Relaxed structures from a DFT study of Y in place of Zr paired with a vacancy of O at the 180° domain wall on (010) in polar orthorhombic (Pca21) ZrO2

They can include metastable forms and reference structures, such as a clean host or a free molecule. Learned potentials proposed many of the starting structures, and made any amorphous part.

The defect with the wall at one place (O175YZr87, charge +1), relaxed in r2SCAN+rVV10:
263
Lattice="5.0826 5.2714 0 -5.0826 5.2714 0 0.0003 -0.0006 55.8337" pbc="T T T"
O -1.266 1.543 0.078
O -3.808 6.327 0.08
O 1.275 6.327 0.08
O -1.266 6.815 0.078
Zr 0.031 2.634 1.285
Zr -2.506 5.242 1.286
Zr 2.577 5.242 1.286
Zr 0.031 7.906 1.285
O 1.309 1.619 2.54
O -1.258 3.662 2.547
O -3.8 4.221 2.546
O 1.283 4.221 2.546
O -1.232 6.264 2.538
O 3.851 6.264 2.538
O 1.309 6.891 2.54
O -1.258 8.933 2.547
Zr -2.541 2.65 3.832
Zr 2.541 2.65 3.832
Zr 0.004 5.24 3.832
Zr 0.004 10.511 3.832
O -1.235 1.552 5.009
O -3.777 6.343 5.012
O 1.306 6.343 5.012
O -1.235 6.824 5.009
O 1.376 3.747 5.157
O -1.165 4.149 5.159
O 3.918 4.149 5.159
O 1.376 9.018 5.157
Zr 0.086 2.521 6.302
Zr -2.453 5.378 6.302
Zr 2.63 5.378 6.302
Zr 0.086 7.792 6.302
O -0.718 0.745 7.329
O -0.718 6.017 7.329
O -3.259 7.158 7.328
O 1.824 7.158 7.328
O -0.771 3.396 7.92
O -3.312 4.508 7.92
O 1.77 4.508 7.92
O -0.771 8.667 7.92
Zr -2.519 2.781 8.978
Zr 2.564 2.781 8.978
Zr 0.023 5.123 8.979
Zr 0.023 10.395 8.979
O -1.232 1.433 9.986
O -3.773 6.473 9.986
O 1.309 6.473 9.986
O -1.232 6.704 9.986
O 1.311 3.843 10.341
O -1.231 4.062 10.341
O 3.852 4.062 10.341
O 1.311 9.115 10.341
Zr 0.032 2.48 11.344
Zr -2.509 5.427 11.344
Zr 2.574 5.427 11.344
Zr 0.032 7.752 11.344
O 1.851 1.927 12.353
O -0.691 5.981 12.353
O 4.392 5.981 12.353
O 1.851 7.199 12.353
O -0.687 3.344 13.04
O -3.228 4.566 13.04
O 1.854 4.566 13.04
O -0.687 8.615 13.04
Zr -2.508 2.793 14.036
Zr 2.574 2.793 14.036
Zr 0.033 5.117 14.036
Zr 0.033 10.388 14.036
O -1.236 1.429 15.052
O -3.777 6.483 15.052
O 1.305 6.483 15.052
O -1.236 6.701 15.052
O 1.314 3.839 15.407
O -1.227 4.073 15.407
O 3.855 4.073 15.407
O 1.314 9.11 15.407
Zr 0.021 2.493 16.402
Zr -2.52 5.421 16.401
Zr 2.563 5.421 16.401
Zr 0.021 7.764 16.402
O 1.762 1.872 17.475
O -0.779 6.042 17.475
O 4.304 6.042 17.475
O 1.762 7.144 17.475
O -0.714 3.386 18.064
O -3.256 4.528 18.063
O 1.827 4.528 18.063
O -0.714 8.658 18.064
Zr -2.454 2.753 19.077
Zr 2.628 2.753 19.077
Zr 0.09 5.166 19.077
Zr 0.09 10.437 19.077
O -1.176 1.525 20.237
O -3.717 6.398 20.235
O 1.366 6.398 20.235
O -1.176 6.796 20.238
O 1.315 3.721 20.384
O -1.227 4.202 20.381
O 3.856 4.202 20.381
O 1.315 8.993 20.384
Zr 0 2.621 21.545
Zr -2.535 5.308 21.545
Zr 2.547 5.308 21.544
Zr 0 7.893 21.545
O 1.27 1.613 22.848
O -1.272 6.327 22.848
O 3.811 6.326 22.847
O 1.27 6.884 22.848
O -1.216 3.655 22.856
O -3.756 4.284 22.859
O 1.326 4.284 22.859
O -1.216 8.926 22.856
Zr -2.516 2.648 24.091
Zr -5.052 5.3 24.091
Zr 0.031 5.3 24.09
Zr -2.516 7.918 24.092
O 1.267 3.731 25.314
O -1.274 4.224 25.312
O 3.808 4.224 25.311
O 1.268 9.002 25.314
O -1.4 1.552 25.47
O -3.941 6.404 25.467
O 1.142 6.403 25.467
O -1.401 6.823 25.472
Zr -0.083 2.771 26.566
Zr -2.622 5.187 26.568
Zr 2.461 5.187 26.568
Zr -0.082 8.043 26.569
O -1.817 3.413 27.63
O 3.264 3.411 27.63
O 0.723 4.55 27.631
O -4.362 4.552 27.628
O 0.738 1.91 28.229
O -1.806 6.049 28.233
O 3.279 6.052 28.229
O 0.737 7.184 28.23
Zr -0.043 0.179 29.245
Zr -0.045 5.442 29.247
Zr -2.588 7.79 29.245
Zr 2.499 7.792 29.247
O 1.217 3.864 30.287
O -1.32 4.095 30.292
O 3.758 4.095 30.286
O 1.22 9.151 30.282
O -1.345 1.46 30.642
O 1.194 6.514 30.643
O 1.192 1.243 30.656
O -1.35 6.731 30.65
Zr -0.059 2.819 31.625
Zr 2.478 5.147 31.607
Zr -2.602 5.151 31.618
Zr -0.066 8.109 31.595
O -1.893 3.371 32.639
O 0.636 4.602 32.631
O 0.636 9.878 32.642
O 3.197 3.374 32.664
O 3.179 5.986 33.328
O 0.629 7.24 33.331
O 0.635 1.972 33.396
O -1.927 6.001 33.365
Zr -0.068 0.195 34.327
Zr -0.057 5.505 34.293
Zr -2.598 7.792 34.331
Zr 2.441 7.769 34.279
O 1.2 3.947 35.29
O -1.328 4.086 35.307
O 1.218 9.186 35.288
O 3.746 4.098 35.394
O -1.38 1.471 35.647
O 1.185 6.515 35.735
O -1.351 6.747 35.714
O 1.158 1.329 35.864
Zr -0.155 2.917 36.511
Zr 2.494 5.139 36.724
Zr -2.592 5.153 36.715
Zr -0.026 8.109 36.709
O -4.291 4.546 37.664
O -1.766 3.448 37.755
O 0.778 4.329 37.803
O -1.734 8.735 37.865
O 3.316 6.162 38.268
O -1.938 6.082 38.414
O 0.681 7.126 38.383
Zr -0.051 5.382 39.433
Zr 2.492 7.735 39.435
Y 4.965 5.259 39.462
Zr -2.44 7.794 39.575
O 1.18 3.799 40.393
O -1.351 4.062 40.421
O 1.229 8.993 40.52
O 3.706 3.974 40.585
O -3.819 6.537 40.652
O -1.367 1.426 40.817
O 1.221 6.395 40.756
O -1.266 6.649 40.835
Zr -0.063 2.757 41.813
Zr -2.607 5.093 41.827
Zr 2.463 5.105 41.895
Zr -0.02 8.009 41.898
O -1.864 3.336 42.821
O 0.666 4.532 42.81
O 0.67 9.832 42.807
O -1.846 8.591 42.878
O 0.713 1.881 43.463
O -1.83 5.958 43.492
O 3.25 5.968 43.519
O 0.749 7.136 43.512
Zr -0.023 0.129 44.549
Zr -2.57 7.714 44.547
Zr -0.028 5.392 44.553
Zr 2.538 7.731 44.555
O 1.224 3.821 45.501
O -1.313 4.031 45.516
O 3.772 4.034 45.521
O 1.228 9.093 45.498
O -1.286 1.393 45.887
O -3.839 6.46 45.88
O 1.25 6.465 45.889
O -1.29 6.655 45.88
Zr -0.023 2.77 46.912
Zr -2.57 5.085 46.911
Zr 2.517 5.085 46.907
Zr -0.025 8.04 46.903
O -1.858 3.309 47.879
O 0.685 4.543 47.879
O -1.859 8.577 47.879
O 0.685 9.814 47.877
O 0.7 1.898 48.575
O -1.844 5.952 48.575
O 3.24 5.953 48.575
O 0.695 7.174 48.577
Zr -0.02 0.129 49.602
Zr -0.02 5.402 49.602
Zr -2.561 7.727 49.603
Zr 2.519 7.726 49.602
O 1.236 3.819 50.581
O -1.306 4.038 50.581
O 3.777 4.039 50.582
O 1.235 9.09 50.581
O -1.289 1.406 50.938
O -3.831 6.451 50.939
O 1.252 6.452 50.939
O -1.289 6.677 50.939
Zr -0.01 2.758 51.967
Zr -2.55 5.102 51.968
Zr 2.532 5.102 51.969
Zr -0.01 8.029 51.968
O -1.765 3.368 53
O -4.307 4.492 53
O 0.775 4.493 53
O -1.765 8.64 53.001
O 0.744 1.865 53.596
O -1.798 5.997 53.596
O 3.285 5.997 53.596
O 0.744 7.136 53.596
Zr -0.061 0.089 54.645
Zr -0.061 5.36 54.645
Zr -2.604 7.777 54.645
Zr 2.478 7.777 54.645
O 1.171 3.728 55.761
O -1.37 4.14 55.763
O 3.712 4.14 55.763
O 1.171 9 55.761

The defect with the wall at one place (O175YZr87, charge +1), relaxed in r2SCAN+rVV10:
263
Lattice="5.0826 5.2714 0 -5.0826 5.2714 0 0.0003 -0.0006 55.8337" pbc="T T T"
O -1.384 1.543 0.064
O -3.924 6.337 0.06
O 1.158 6.337 0.06
O -1.384 6.815 0.064
Zr -0.07 2.647 1.218
Zr -2.618 5.225 1.217
Zr 2.465 5.225 1.217
Zr -0.07 7.92 1.217
O 1.128 1.61 2.54
O -1.347 3.65 2.523
O -3.887 4.211 2.523
O 1.196 4.211 2.524
O -1.415 6.25 2.544
O 3.669 6.25 2.542
O 1.128 6.881 2.539
O -1.346 8.921 2.523
Zr 2.439 2.615 3.765
Zr -0.109 5.237 3.763
Zr 4.974 5.236 3.764
Zr 2.438 7.886 3.764
O -1.351 1.533 4.995
O -3.89 6.308 4.993
O 1.191 6.308 4.992
O -1.351 6.805 4.998
O -1.217 4.133 5.144
O 3.866 4.134 5.145
O 1.326 8.98 5.149
O 1.326 3.706 5.152
Zr -0.001 2.493 6.242
Zr -2.542 5.342 6.242
Zr 2.539 5.344 6.243
Zr 0.003 7.766 6.244
O 1.717 1.835 7.323
O -0.818 5.991 7.318
O 4.267 5.987 7.315
O 1.73 7.117 7.311
O -0.827 3.353 7.9
O -3.365 4.477 7.906
O 1.714 4.475 7.904
O -0.824 8.628 7.903
Zr -2.576 2.74 8.922
Zr 2.504 2.74 8.917
Zr -0.039 5.088 8.919
Zr -0.028 10.368 8.917
O -1.3 1.397 9.974
O -3.834 6.429 9.997
O 1.236 6.434 9.962
O -1.31 6.671 9.976
O 1.275 3.787 10.33
O -1.275 4.037 10.314
O 3.814 4.032 10.312
O 1.273 9.069 10.333
Zr -0.023 2.435 11.308
Zr -2.561 5.378 11.304
Zr 2.525 5.375 11.278
Zr -0.037 7.723 11.28
O 4.322 5.936 12.343
O -0.759 5.967 12.333
O 1.748 7.127 12.325
O 1.741 1.844 12.439
O -0.761 3.323 12.977
O -3.269 4.544 13.048
O 1.821 4.514 13.008
O -0.72 8.597 13.027
Zr -2.586 2.718 13.943
Zr 0.041 5.089 13.946
Zr 2.57 2.759 14.031
Zr 0.009 10.356 14.013
O -1.284 1.391 14.937
O -1.261 6.637 15.023
O 1.279 6.399 15.057
O -1.248 3.987 15.306
O 1.285 3.758 15.402
O 3.833 4.047 15.386
O -3.801 6.45 15.356
O 1.292 9.015 15.37
Zr -0.157 2.487 16.297
Zr -2.451 5.225 16.333
Zr 2.545 5.381 16.422
Zr -0.017 7.713 16.419
O 4.289 6.075 17.329
O -0.863 6.012 17.45
O 1.739 7.121 17.473
O -0.756 3.373 18.025
O 1.746 4.348 18.037
O -3.218 4.595 18.034
O -0.855 8.596 18.034
Zr -2.53 2.819 19.14
Zr 0.019 5.145 19.129
Y 0.01 10.44 19.131
Zr 2.649 2.916 19.36
O 1.329 6.509 20.107
O -3.696 6.649 20.05
O -1.167 6.721 20.145
O -1.263 1.529 20.189
O -1.23 4.119 20.439
O 1.343 9.147 20.524
O 1.283 3.982 20.553
O 3.803 4.015 20.612
Zr 0.037 2.535 21.525
Zr -2.497 5.476 21.511
Zr 2.571 5.512 21.56
Zr 0.072 7.77 21.556
O -0.623 0.723 22.477
O 1.895 1.988 22.47
O -0.659 5.988 22.5
O 1.881 7.241 22.526
O -0.684 3.382 23.195
O -3.202 4.612 23.199
O 1.884 4.61 23.23
O -0.646 8.629 23.235
Zr -2.512 2.849 24.25
Zr 2.576 2.831 24.227
Zr 0.032 5.15 24.238
Zr 0.032 10.419 24.226
O -1.226 1.452 25.18
O -3.765 6.532 25.18
O 1.313 6.534 25.194
O -1.227 6.719 25.192
O 1.297 3.892 25.575
O -1.242 4.083 25.575
O 3.838 4.082 25.577
O 1.298 9.178 25.58
Zr 0.028 2.508 26.584
Zr -2.516 5.474 26.588
Zr 2.568 5.466 26.584
Zr 0.025 7.782 26.586
O -0.677 0.732 27.555
O 1.861 1.971 27.558
O -0.679 6.007 27.56
O 1.864 7.245 27.558
O -0.689 3.374 28.26
O -3.229 4.603 28.264
O 1.853 4.602 28.261
O -0.69 8.645 28.263
Zr -2.521 2.826 29.28
Zr 2.562 2.826 29.282
Zr 0.02 5.148 29.28
Zr 0.02 10.419 29.28
O -1.24 1.458 30.261
O -3.781 6.514 30.262
O 1.301 6.514 30.262
O -1.24 6.73 30.263
O 1.288 3.873 30.621
O -1.253 4.098 30.621
O 3.829 4.098 30.622
O 1.287 9.145 30.621
Zr 0.004 2.521 31.644
Zr -2.537 5.448 31.645
Zr 2.545 5.448 31.645
Zr 0.005 7.792 31.644
O 1.758 1.91 32.681
O -0.782 6.058 32.681
O 4.3 6.058 32.68
O 1.759 7.181 32.681
O -0.751 3.412 33.277
O -3.291 4.555 33.279
O 1.792 4.555 33.278
O -0.75 8.683 33.278
Zr -2.488 2.774 34.322
Zr 2.595 2.773 34.322
Zr 0.05 5.188 34.322
Zr 0.05 10.459 34.322
O -1.186 1.547 35.441
O -3.728 6.41 35.444
O 1.354 6.41 35.444
O -1.186 6.818 35.441
O 1.255 3.735 35.593
O -1.286 4.221 35.596
O 3.797 4.221 35.596
O 1.255 9.006 35.593
Zr -0.045 2.641 36.794
Zr -2.592 5.307 36.795
Zr 2.49 5.307 36.795
Zr -0.045 7.913 36.794
O 1.236 1.612 38.06
O -1.318 3.656 38.058
O -3.86 4.283 38.056
O 1.222 4.283 38.055
O -1.304 6.327 38.059
O 3.778 6.327 38.059
O 1.236 6.883 38.06
O -1.318 8.928 38.058
Zr -0.028 0.029 39.34
Zr 2.52 2.628 39.34
Zr -0.028 5.301 39.34
Zr 2.52 7.899 39.34
O 1.208 3.718 40.523
O -1.332 4.203 40.526
O 3.751 4.203 40.526
O 1.208 8.99 40.523
O -1.409 1.527 40.671
O -3.951 6.393 40.675
O 1.131 6.393 40.675
O -1.409 6.799 40.671
Zr -0.117 2.751 41.811
Zr -2.661 5.165 41.811
Zr 2.421 5.165 41.811
Zr -0.117 8.022 41.811
O -1.855 3.385 42.843
O 3.227 3.385 42.843
O 0.687 4.525 42.844
O 0.687 9.797 42.844
O 0.732 1.875 43.435
O -1.809 6.034 43.435
O 3.274 6.034 43.435
O 0.732 7.147 43.435
Zr -0.063 0.146 44.488
Zr -0.063 5.418 44.488
Zr -2.604 7.762 44.486
Zr 2.479 7.762 44.486
O 1.192 3.837 45.5
O -1.349 4.069 45.5
O 3.733 4.069 45.5
O 1.192 9.108 45.5
O -1.354 1.427 45.855
O -3.895 6.478 45.855
O 1.187 6.478 45.855
O -1.354 6.698 45.855
Zr -0.075 2.789 46.853
Zr -2.617 5.114 46.852
Zr 2.465 5.114 46.852
Zr -0.075 8.06 46.853
O -1.896 3.342 47.866
O 3.187 3.342 47.866
O 0.646 4.559 47.866
O 0.646 9.831 47.866
O 0.637 1.925 48.554
O -1.904 5.974 48.553
O 3.179 5.974 48.553
O 0.637 7.197 48.554
Zr -0.084 0.151 49.545
Zr -0.084 5.422 49.545
Zr -2.625 7.746 49.544
Zr 2.458 7.746 49.544
O 1.185 3.839 50.565
O -1.356 4.056 50.565
O 3.727 4.056 50.565
O 1.185 9.11 50.565
O -1.368 1.429 50.92
O -3.909 6.466 50.92
O 1.174 6.466 50.92
O -1.368 6.7 50.92
Zr -0.075 2.775 51.91
Zr -2.617 5.117 51.908
Zr 2.466 5.117 51.908
Zr -0.075 8.046 51.91
O -1.815 3.396 52.989
O 3.268 3.396 52.989
O 0.727 4.495 52.989
O 0.727 9.766 52.989
O 0.653 1.879 53.576
O -1.887 6.011 53.575
O 3.196 6.011 53.574
O 0.653 7.151 53.575
Zr 2.393 2.513 54.584
Zr -0.152 5.371 54.584
Zr 4.93 5.371 54.583
Zr 2.393 7.784 54.584
O -1.427 4.139 55.747
O 3.656 4.138 55.747
O 1.115 9.013 55.75
O 1.115 3.741 55.75

The defect with the wall at one place (O175YZr87, charge +1), relaxed in r2SCAN+rVV10:
263
Lattice="5.0826 5.2714 0 -5.0826 5.2714 0 0.0003 -0.0006 55.8337" pbc="T T T"
O -1.326 1.558 0.069
O -3.868 6.348 0.071
O 1.215 6.348 0.071
O -1.326 6.83 0.069
Zr -0.02 2.659 1.247
Zr -2.558 5.251 1.248
Zr 2.524 5.251 1.248
Zr -0.02 7.931 1.247
O 1.217 1.635 2.543
O -1.294 3.678 2.535
O -3.836 4.237 2.535
O 1.246 4.237 2.535
O -1.323 6.279 2.542
O 3.759 6.279 2.542
O 1.218 6.907 2.543
O -1.295 8.95 2.535
Zr 2.497 2.654 3.795
Zr -0.042 5.265 3.795
Zr 5.041 5.265 3.795
Zr 2.497 7.925 3.795
O -1.282 1.571 5.003
O -3.824 6.352 5.004
O 1.259 6.352 5.005
O -1.282 6.843 5.003
O 1.367 3.754 5.154
O -1.174 4.169 5.156
O 3.908 4.169 5.156
O 1.367 9.026 5.154
Zr 0.058 2.535 6.271
Zr -2.482 5.39 6.271
Zr 2.6 5.39 6.271
Zr 0.058 7.807 6.271
O 1.793 1.897 7.323
O -0.749 6.032 7.324
O 4.334 6.031 7.324
O 1.793 7.168 7.323
O -0.775 3.403 7.918
O -3.316 4.525 7.917
O 1.766 4.525 7.918
O -0.774 8.675 7.918
Zr -2.527 2.792 8.949
Zr 2.555 2.792 8.949
Zr 0.015 5.138 8.95
Zr 0.014 10.41 8.95
O -1.246 1.445 9.983
O -3.787 6.486 9.984
O 1.295 6.486 9.983
O -1.246 6.716 9.984
O 1.314 3.854 10.338
O -1.228 4.078 10.337
O 3.855 4.077 10.338
O 1.314 9.126 10.337
Zr 0.028 2.494 11.319
Zr -2.513 5.439 11.318
Zr 2.57 5.439 11.318
Zr 0.029 7.766 11.319
O 1.848 7.209 12.349
O -0.693 0.724 12.35
O 1.846 1.936 12.353
O -0.696 5.998 12.353
O -0.675 3.353 13.039
O -3.217 4.582 13.04
O 1.867 4.582 13.041
O -0.673 8.625 13.041
Zr -2.499 2.809 14.011
Zr 2.586 2.808 14.013
Zr 0.044 5.13 14.013
Zr 0.045 10.401 14.012
O -1.23 1.438 15.043
O 1.309 6.501 15.045
O -3.768 6.499 15.055
O -1.232 6.712 15.053
O 1.337 3.852 15.414
O -1.208 4.086 15.405
O 3.878 4.084 15.409
O 1.337 9.129 15.414
Zr 0.035 2.497 16.375
Zr -2.5 5.436 16.379
Zr 2.583 5.439 16.376
Zr 0.04 7.778 16.38
O 1.807 7.176 17.446
O -0.735 0.763 17.455
O 1.778 1.884 17.492
O -0.745 6.053 17.461
O -0.68 3.396 18.053
O -3.208 4.568 18.09
O 1.873 4.555 18.075
O -0.666 8.665 18.085
Zr 0.103 5.149 19.047
Zr -2.437 2.782 19.054
Zr 2.652 2.782 19.061
Zr -4.961 5.18 19.073
O -1.152 1.515 20.161
O 1.366 6.445 20.178
O -1.17 6.774 20.205
O -3.711 6.414 20.321
O 1.363 3.746 20.408
O -1.173 4.169 20.392
O 3.908 4.177 20.415
O 1.372 9.022 20.424
Zr 0.059 2.549 21.539
Zr -2.435 5.32 21.54
Zr 2.586 5.383 21.457
Zr 0.023 7.871 21.479
O 3.965 6.292 22.674
O -1.154 6.365 22.808
O 1.38 6.931 22.752
O -1.028 3.687 22.882
O 1.575 4.362 22.926
O 1.321 1.703 23.027
O -3.527 4.41 22.971
O -0.925 8.95 22.985
Zr -2.49 2.724 23.996
Zr 0.075 0.077 24.145
Zr 0.15 5.285 24.065
Zr -2.35 8.033 24.094
O -1.175 1.652 25.111
O 1.317 8.971 25.33
O 1.326 3.685 25.357
O -1.166 4.223 25.369
O 3.857 4.285 25.428
O 1.335 6.337 25.391
O -1.291 6.844 25.442
O -3.977 6.306 25.912
Zr -0.133 2.7 26.491
Zr -2.49 5.13 26.649
Zr 0.044 7.972 26.61
Zr 2.455 5.122 26.715
O -3.819 4.088 27.847
O 3.747 6.404 27.76
O -1.312 3.679 27.89
O 1.214 3.953 27.921
O -1.337 8.867 27.892
O 1.03 6.686 27.966
O -1.779 6.272 28.16
Y 4.944 5.184 29.215
Zr 2.445 7.845 29.197
Zr -0.114 5.253 29.263
Zr -2.531 7.91 29.386
O 1.066 3.747 30.4
O -1.456 4.144 30.366
O -3.84 6.475 30.385
O 1.16 8.915 30.414
O -1.425 1.486 30.522
O 3.592 4.063 30.453
O 1.157 6.345 30.515
O -1.318 6.714 30.623
Zr -0.205 2.725 31.704
Zr -2.709 5.169 31.687
Zr 2.344 5.145 31.754
Zr -0.119 7.991 31.762
O -1.905 3.386 32.723
O 0.635 4.508 32.741
O 0.632 9.821 32.681
O 3.216 3.376 32.77
O 0.734 1.847 33.268
O -1.826 6.018 33.315
O 3.277 6.048 33.302
O 0.757 7.103 33.318
Zr -0.085 0.132 34.392
Zr -0.094 5.401 34.415
Zr -2.629 7.741 34.398
Zr 2.474 7.751 34.411
O 1.157 3.819 35.384
O -1.382 4.058 35.391
O 3.704 4.066 35.392
O 1.158 9.095 35.363
O -1.355 1.412 35.735
O -3.91 6.464 35.728
O 1.182 6.472 35.744
O -1.363 6.685 35.741
Zr -0.093 2.779 36.775
Zr -2.641 5.104 36.773
Zr 2.448 5.1 36.772
Zr -0.093 8.055 36.767
O -1.927 3.321 37.742
O 3.16 3.321 37.747
O 0.618 4.558 37.746
O 0.619 9.831 37.741
O 0.645 1.913 38.442
O -1.903 5.965 38.444
O 3.184 5.968 38.442
O 0.637 7.189 38.445
Zr -0.071 0.149 39.468
Zr -0.071 5.421 39.467
Zr -2.611 7.735 39.468
Zr 2.469 7.735 39.466
O 1.187 3.845 40.432
O -1.354 4.039 40.431
O 3.729 4.04 40.433
O 1.187 9.118 40.431
O -1.342 1.4 40.816
O -3.884 6.485 40.818
O 1.199 6.485 40.818
O -1.342 6.672 40.818
Zr -0.071 2.788 41.819
Zr -2.611 5.098 41.82
Zr 2.471 5.098 41.821
Zr -0.07 8.06 41.82
O -1.913 3.321 42.797
O 3.17 3.321 42.798
O 0.628 4.567 42.797
O 0.629 9.838 42.797
O 0.639 1.928 43.511
O -1.903 5.961 43.511
O 3.18 5.961 43.511
O 0.639 7.199 43.511
Zr -0.061 0.154 44.517
Zr -0.061 5.425 44.518
Zr -2.602 7.736 44.518
Zr 2.481 7.736 44.518
O 1.202 3.851 45.491
O -1.34 4.04 45.491
O 3.743 4.04 45.491
O 1.202 9.122 45.491
O -1.334 1.404 45.877
O -3.875 6.487 45.877
O 1.208 6.487 45.877
O -1.334 6.676 45.877
Zr -0.058 2.79 46.87
Zr -2.599 5.103 46.871
Zr 2.484 5.103 46.871
Zr -0.058 8.061 46.87
O -1.891 3.331 47.863
O 3.191 3.331 47.863
O 0.649 4.563 47.863
O 0.65 9.835 47.863
O 0.648 1.928 48.565
O -1.893 5.966 48.566
O 3.189 5.966 48.566
O 0.648 7.2 48.565
Zr -0.061 0.152 49.566
Zr -0.061 5.423 49.566
Zr -2.603 7.744 49.566
Zr 2.48 7.744 49.566
O 1.205 3.842 50.568
O -1.337 4.056 50.568
O 3.746 4.056 50.568
O 1.205 9.113 50.568
O -1.336 1.427 50.926
O -3.878 6.47 50.927
O 1.205 6.47 50.926
O -1.336 6.699 50.926
Zr -0.048 2.778 51.932
Zr -2.589 5.12 51.932
Zr 2.494 5.12 51.932
Zr -0.048 8.05 51.932
O -1.796 3.393 52.99
O -4.338 4.506 52.99
O 0.745 4.506 52.99
O -1.796 8.665 52.99
O 0.694 1.887 53.584
O -1.848 6.013 53.585
O 3.235 6.013 53.585
O 0.694 7.158 53.584
Zr 2.433 2.522 54.61
Zr -0.107 5.381 54.61
Zr 4.976 5.381 54.61
Zr 2.433 7.793 54.61
O 1.146 3.751 55.754
O -1.395 4.153 55.756
O 3.688 4.153 55.756
O 1.146 9.023 55.754
